Relaxed surfaces of ZnBe3Te4 (P-43m)

Miller indices refer to the conventional cell with roughly a = 5.8 Å. A slab's termination, or an adsorbate's site, needn't be the most stable one. Unless it was free, the lattice is the bulk crystal's, which may come from another functional.

A (110) slab (9 Be, 12 Te and 3 Zn atoms), relaxed in r2SCAN+rVV10 with the first 8 atoms held:
24
Lattice="5.7535 0 0 0 8.1367 0 0 0 24.509" pbc="T T F"
Be 0 0 11.198
Te 4.26 1.956 11.198
Zn 0 4.068 11.198
Te 4.26 6.181 11.198
Te 1.494 0 13.154
Be 2.877 2.034 13.233
Be 2.877 6.103 13.233
Te 1.494 4.068 13.311
Te 4.14 2.143 7.005
Te 4.14 5.993 7.005
Zn 5.367 0 7.575
Be 5.354 4.068 7.651
Be 2.903 2.035 9.12
Te 1.508 4.068 9.079
Be 2.903 6.102 9.12
Te 1.525 0 9.251
Te 4.293 2.103 15.24
Te 4.293 6.034 15.24
Be 0.007 4.068 15.303
Zn 0.093 0 15.387
Be 2.501 2.061 16.809
Be 2.501 6.076 16.809
Te 1.322 4.068 17.381
Te 1.551 0 17.57

A (320) slab (21 Be, 28 Te and 7 Zn atoms), relaxed in r2SCAN+rVV10 with the first 22 atoms held:
56
Lattice="5.7535 0 0 0 20.7445 0 0 0 27.0259" pbc="T T F"
Te 4.26 0.476 11.534
Te 1.494 10.756 11.595
Be 0 2.394 11.917
Be 2.877 12.766 11.917
Te 1.494 14.776 12.24
Te 4.26 4.312 12.301
Zn 0 6.383 12.715
Be 2.877 16.755 12.715
Te 4.26 8.454 13.129
Te 1.494 18.735 13.191
Be 2.877 0 13.513
Be 0 10.372 13.513
Te 1.494 2.01 13.835
Te 4.26 12.29 13.897
Be 2.877 3.989 14.311
Zn 0 14.362 14.311
Te 4.26 16.433 14.725
Te 1.494 5.969 14.786
Be 2.877 7.979 15.109
Be 0 18.351 15.109
Te 1.494 9.989 15.431
Te 4.26 20.269 15.492
Te 4.017 1.194 7.353
Te 4.11 5.372 8.221
Be 5.678 20.69 8.202
Zn 5.314 3.167 8.384
Te 4.124 9.105 8.978
Te 1.595 19.453 9.009
Be 5.349 7.112 9.247
Be 2.826 0.767 9.544
Te 4.096 13.306 9.838
Te 1.496 2.796 10.004
Zn 5.329 11.111 9.963
Be 2.894 4.819 10.288
Te 1.5 6.812 10.643
Te 4.151 17.059 10.648
Be 5.344 15.047 10.843
Be 2.893 8.804 11.082
Zn 5.734 19.045 11.1
Be 2.875 12.058 15.898
Zn 0.082 1.535 16.013
Be 2.464 16.093 16.24
Te 4.286 3.634 16.277
Te 1.468 13.967 16.468
Be 0.004 5.537 16.724
Be 2.467 19.974 17.023
Te 4.269 7.476 17.065
Te 1.272 17.934 17.189
Zn 5.711 9.645 17.536
Be 2.495 3.22 17.789
Te 4.296 11.816 17.962
Te 1.521 1.095 18.167
Be 2.438 7.07 18.546
Te 1.284 5.027 18.764
Be 2.839 10.35 18.81
Te 1.401 8.877 19.72

A (210) slab (12 Be, 16 Te and 4 Zn atoms), relaxed in r2SCAN+rVV10 with the first 14 atoms held:
32
Lattice="5.7535 0 0 0 12.8652 0 0 0 25.8387" pbc="T T F"
Be 2.877 5.146 10.99
Be 0 11.579 10.99
Te 4.26 0.569 11.608
Te 1.494 7.051 11.707
Zn 0 2.573 12.276
Be 2.877 9.006 12.276
Te 1.494 10.96 12.845
Te 4.26 4.577 12.944
Be 2.877 0 13.563
Be 0 6.433 13.563
Te 4.26 8.288 14.181
Te 1.494 1.905 14.28
Be 2.877 3.86 14.849
Zn 0 10.292 14.849
Te 3.932 2.186 7.634
Zn 5.62 0.504 8.097
Be 5.247 3.745 8.918
Te 4.068 5.766 8.913
Te 1.594 12 9.09
Be 2.785 1.221 9.687
Zn 5.366 7.59 10.1
Te 1.44 3.239 10.239
Te 4.201 9.799 10.343
Te 1.353 5.725 15.519
Te 4.237 12.31 15.493
Be 2.474 7.791 15.661
Be 5.675 1.358 16.142
Te 4.374 3.348 16.799
Be 2.399 11.63 16.883
Te 1.435 9.496 16.96
Be 2.781 1.856 17.337
Te 1.2 0.448 18.121

A (310) slab (18 Be, 24 Te and 6 Zn atoms), relaxed in r2SCAN+rVV10 with the first 24 atoms held:
48
Lattice="5.7535 0 0 0 18.1942 0 0 0 27.9056" pbc="T T F"
Te 4.26 7.208 11.644
Be 2.877 2.729 11.679
Be 2.877 11.826 11.679
Te 4.26 16.445 11.713
Te 1.494 4.583 12.518
Be 0 0 12.588
Zn 0 9.097 12.588
Te 1.494 13.611 12.658
Te 4.26 1.75 13.463
Be 2.877 6.368 13.498
Te 4.26 10.986 13.533
Be 2.877 15.465 13.498
Te 1.494 17.319 14.338
Zn 0 3.639 14.408
Be 0 12.736 14.408
Te 1.494 8.152 14.478
Be 2.877 0.91 15.317
Be 2.877 10.007 15.317
Te 4.26 14.485 15.282
Te 4.26 5.528 15.352
Be 0 7.278 16.227
Te 1.494 11.861 16.157
Zn 0 16.375 16.227
Te 1.494 2.694 16.297
Te 4.011 0.044 7.854
Be 5.679 16.84 8.365
Te 1.585 15.412 8.799
Zn 5.3 1.685 9.389
Te 4.096 12.711 9.705
Te 4.081 3.832 9.815
Be 2.833 17.256 9.863
Be 0.004 11.299 10.182
Te 1.67 9.913 10.674
Zn 5.732 14.513 10.725
Te 1.487 0.87 10.836
Be 5.373 5.212 11.245
Be 2.478 4.77 16.688
Te 4.254 9.033 17.089
Be 2.869 13.649 17.13
Te 4.373 0.253 17.189
Be 2.872 16.899 17.728
Te 1.253 6.245 18.096
Zn 5.731 10.959 18.107
Te 1.398 15.302 18.232
Be 2.426 8.246 18.416
Te 4.29 12.942 19.075
Be 2.851 11.29 19.511
Te 1.39 9.676 20.045

A (310) slab (27 Be, 36 Te and 9 Zn atoms), relaxed in r2SCAN+rVV10 with the first 24 atoms held:
72
Lattice="5.7535 0 0 0 18.1942 0 0 0 33.3639" pbc="T T F"
Te 1.494 17.319 14.338
Zn 0 3.639 14.408
Be 0 12.736 14.408
Te 1.494 8.152 14.478
Be 2.877 0.91 15.317
Be 2.877 10.007 15.317
Te 4.26 14.485 15.282
Te 4.26 5.528 15.352
Be 0 7.278 16.227
Te 1.494 11.861 16.157
Zn 0 16.375 16.227
Te 1.494 2.694 16.297
Be 2.877 4.549 17.137
Te 4.26 9.027 17.102
Be 2.877 13.646 17.137
Te 4.26 0.07 17.172
Be 0 1.819 18.046
Te 1.494 6.403 17.977
Zn 0 10.916 18.046
Te 1.494 15.43 18.116
Te 4.26 3.569 18.921
Be 2.877 8.187 18.956
Te 4.26 12.806 18.991
Be 2.877 17.284 18.956
Te 4.004 0.057 7.849
Be 5.667 16.85 8.374
Te 1.579 15.423 8.787
Zn 5.313 1.68 9.38
Te 4.077 12.709 9.706
Te 4.113 3.844 9.795
Be 2.822 17.267 9.861
Be 5.742 11.305 10.191
Te 1.675 9.926 10.64
Zn 5.726 14.503 10.704
Te 1.487 0.886 10.85
Be 5.378 5.228 11.255
Be 2.892 2.777 11.642
Te 4.192 7.216 11.572
Be 2.875 11.815 11.708
Te 4.258 16.438 11.695
Te 1.524 4.598 12.53
Zn 0.03 9.025 12.517
Te 1.475 13.621 12.649
Be 5.739 18.188 12.61
Te 4.247 1.752 13.449
Be 2.927 6.427 13.491
Te 4.292 10.964 13.531
Be 2.866 15.458 13.496
Te 1.495 0.948 19.819
Zn 0.098 5.362 19.933
Te 1.477 9.953 19.945
Be 5.741 14.561 19.869
Be 2.851 11.82 20.735
Be 2.909 2.776 20.79
Te 4.29 7.327 20.753
Te 4.263 16.311 20.752
Te 1.457 13.637 21.635
Be 5.745 9.032 21.698
Zn 5.748 0.036 21.761
Te 1.529 4.458 21.894
Be 2.507 6.57 22.126
Te 4.235 10.817 22.52
Be 2.857 15.439 22.578
Te 4.365 2.079 22.697
Be 2.869 0.503 23.182
Te 1.266 8.026 23.548
Zn 5.696 12.728 23.579
Te 1.408 17.095 23.716
Be 2.417 10.042 23.863
Te 4.275 14.726 24.535
Be 2.826 13.085 24.973
Te 1.379 11.455 25.504

A (100) slab (9 Be, 12 Te and 3 Zn atoms), relaxed in r2SCAN+rVV10:
24
Lattice="5.7535 0 0 0 5.7535 0 0 0 31.5205" pbc="T T F"
Be 2.877 0 8.438
Te 4.344 1.668 8.429
Te 1.41 4.085 8.429
Zn 0 0 9.933
Be 2.877 2.877 10.042
Te 1.483 1.474 11.505
Te 4.27 4.28 11.505
Be 2.877 0 12.89
Be 0 2.877 12.882
Te 4.259 1.499 14.268
Te 1.495 4.255 14.268
Zn 0 0 15.76
Be 2.877 2.877 15.76
Te 1.499 1.495 17.252
Te 4.255 4.259 17.252
Be 2.877 0 18.639
Be 0 2.877 18.63
Te 4.28 1.483 20.016
Te 1.474 4.27 20.016
Be 2.877 2.877 21.478
Zn 0 0 21.588
Te 1.668 1.41 23.091
Be 0 2.877 23.083
Te 4.085 4.344 23.091
